Relaxed structures: V3Pd5

One point defect at a time was put into V3Pd5: V vacancy (next to 8 Pd and 4 V); Pd-on-V antisite (next to 8 Pd and 4 V); Pd vacancy (site 3 of 3). The perfect cell has 32 atoms. Its lattice was held, and the atoms relaxed.

V3Pd5 (Cmmm), relaxed in r2SCAN:
{"group": "Cmmm", "cell": {"a": 7.697, "b": 7.816, "c": 3.758}, "sites": [["Pd", "2b", 0, 0.5, 0], ["Pd", "4e", 0.25, 0.25, 0], ["Pd", "4j", 0, 0.2418, 0.5], ["V", "2a", 0, 0, 0], ["V", "4h", 0.2419, 0, 0.5]]}

V3Pd5 (Cmmm), relaxed in PBEsol:
{"group": "Cmmm", "cell": {"a": 7.634, "b": 7.748, "c": 3.749}, "sites": [["Pd", "2b", 0, 0.5, 0], ["Pd", "4e", 0.25, 0.25, 0], ["Pd", "4j", 0, 0.2422, 0.5], ["V", "2a", 0, 0, 0], ["V", "4h", 0.2421, 0, 0.5]]}

A neutral V vacancy (next to 8 Pd and 4 V) in V3Pd5 (Cmmm), 32-atom cell, spin-polarized, relaxed in r2SCAN (doubtful):
{"group": "Immm", "cell": {"a": 7.697, "b": 7.816, "c": 15.032}, "sites": [["Pd", "2b", 0, 0.5, 0.5], ["Pd", "2d", 0, 0.5, 0], ["Pd", "4j", 0, 0.5, 0.2508], ["Pd", "8k", 0.25, 0.25, 0.25], ["Pd", "8l", 0, 0.2275, 0.1228], ["Pd", "8l", 0, 0.2378, 0.375], ["Pd", "8n", 0.2466, 0.2454, 0], ["V", "2c", 0, 0, 0.5], ["V", "4i", 0, 0, 0.2525], ["V", "8m", 0.2413, 0.5, 0.1219], ["V", "8m", 0.2442, 0.5, 0.3759]]}

A neutral V vacancy (next to 8 Pd and 4 V) in V3Pd5 (Cmmm), 32-atom cell, spin-polarized, relaxed in PBEsol:
{"group": "Immm", "cell": {"a": 7.634, "b": 7.748, "c": 14.995}, "sites": [["Pd", "2b", 0, 0.5, 0.5], ["Pd", "2d", 0, 0.5, 0], ["Pd", "4j", 0, 0.5, 0.2495], ["Pd", "8k", 0.25, 0.25, 0.25], ["Pd", "8l", 0, 0.237, 0.1237], ["Pd", "8l", 0, 0.2453, 0.3749], ["Pd", "8n", 0.2473, 0.2442, 0], ["V", "2c", 0, 0, 0.5], ["V", "4i", 0, 0, 0.2512], ["V", "8m", 0.2374, 0, 0.3763], ["V", "8m", 0.2408, 0, 0.1269]]}

A neutral Pd-on-V antisite (next to 8 Pd and 4 V) in V3Pd5 (Cmmm), 32-atom cell, spin-polarized, relaxed in r2SCAN (doubtful: the cells may be in different spin or electronic states, so their differences needn't come from the stated change):
{"group": "Immm", "cell": {"a": 7.697, "b": 7.816, "c": 15.032}, "sites": [["Pd", "2a", 0, 0, 0], ["Pd", "2b", 0, 0.5, 0.5], ["Pd", "2d", 0, 0.5, 0], ["Pd", "4j", 0, 0.5, 0.2519], ["Pd", "8k", 0.25, 0.25, 0.25], ["Pd", "8l", 0, 0.2346, 0.3747], ["Pd", "8l", 0, 0.2404, 0.126], ["Pd", "8n", 0.2491, 0.2438, 0.5], ["V", "2c", 0, 0, 0.5], ["V", "4i", 0, 0, 0.2507], ["V", "8m", 0.241, 0.5, 0.1271], ["V", "8m", 0.2449, 0.5, 0.3755]]}

A neutral Pd-on-V antisite (next to 8 Pd and 4 V) in V3Pd5 (Cmmm), 32-atom cell, spin-polarized, relaxed in PBEsol:
{"group": "Immm", "cell": {"a": 7.634, "b": 7.748, "c": 14.995}, "sites": [["Pd", "2a", 0, 0, 0], ["Pd", "2b", 0, 0.5, 0.5], ["Pd", "2d", 0, 0.5, 0], ["Pd", "4j", 0, 0.5, 0.2487], ["Pd", "8k", 0.25, 0.25, 0.25], ["Pd", "8l", 0, 0.2431, 0.1257], ["Pd", "8l", 0, 0.2453, 0.3743], ["Pd", "8n", 0.2497, 0.2471, 0.5], ["V", "2c", 0, 0, 0.5], ["V", "4i", 0, 0, 0.2511], ["V", "8m", 0.2375, 0, 0.3759], ["V", "8m", 0.2457, 0, 0.1291]]}

A neutral Pd vacancy (site 3 of 3) in V3Pd5 (Cmmm), 32-atom cell, spin-polarized, relaxed in r2SCAN (doubtful: the cells may be in different spin or electronic states, so their differences needn't come from the stated change):
{"group": "Imm2", "cell": {"a": 7.697, "b": 15.032, "c": 7.816}, "sites": [["Pd", "2a", 0, 0, 0.7725], ["Pd", "2b", 0, 0.5, 0.2345], ["Pd", "2b", 0, 0.5, 0.7667], ["Pd", "4d", 0, 0.1218, 0.4975], ["Pd", "4d", 0, 0.2496, 0.236], ["Pd", "4d", 0, 0.2521, 0.7704], ["Pd", "4d", 0, 0.3749, 0.5008], ["Pd", "8e", 0.2414, 0.1203, 0.2438], ["Pd", "8e", 0.2493, 0.1253, 0.7499], ["V", "4c", 0.2385, 0, 0.4972], ["V", "4c", 0.2406, 0.5, 0.5017], ["V", "4d", 0, 0.1257, 0.0013], ["V", "4d", 0, 0.3761, 0.0006], ["V", "8e", 0.2403, 0.2484, 0.4996]]}

A neutral Pd vacancy (site 3 of 3) in V3Pd5 (Cmmm), 32-atom cell, spin-polarized, relaxed in PBEsol:
{"group": "Imm2", "cell": {"a": 7.634, "b": 14.995, "c": 7.748}, "sites": [["Pd", "2a", 0, 0, 0.7558], ["Pd", "2b", 0, 0.5, 0.2418], ["Pd", "2b", 0, 0.5, 0.759], ["Pd", "4d", 0, 0.1197, 0.4949], ["Pd", "4d", 0, 0.2488, 0.244], ["Pd", "4d", 0, 0.2503, 0.7586], ["Pd", "4d", 0, 0.3755, 0.5007], ["Pd", "8e", 0.2455, 0.1215, 0.247], ["Pd", "8e", 0.2497, 0.1253, 0.7493], ["V", "4c", 0.2339, 0, 0.0052], ["V", "4c", 0.242, 0.5, 0.9991], ["V", "4d", 0, 0.1235, 0.0041], ["V", "4d", 0, 0.3748, 0.0006], ["V", "8e", 0.2431, 0.2505, 0.0004]]}
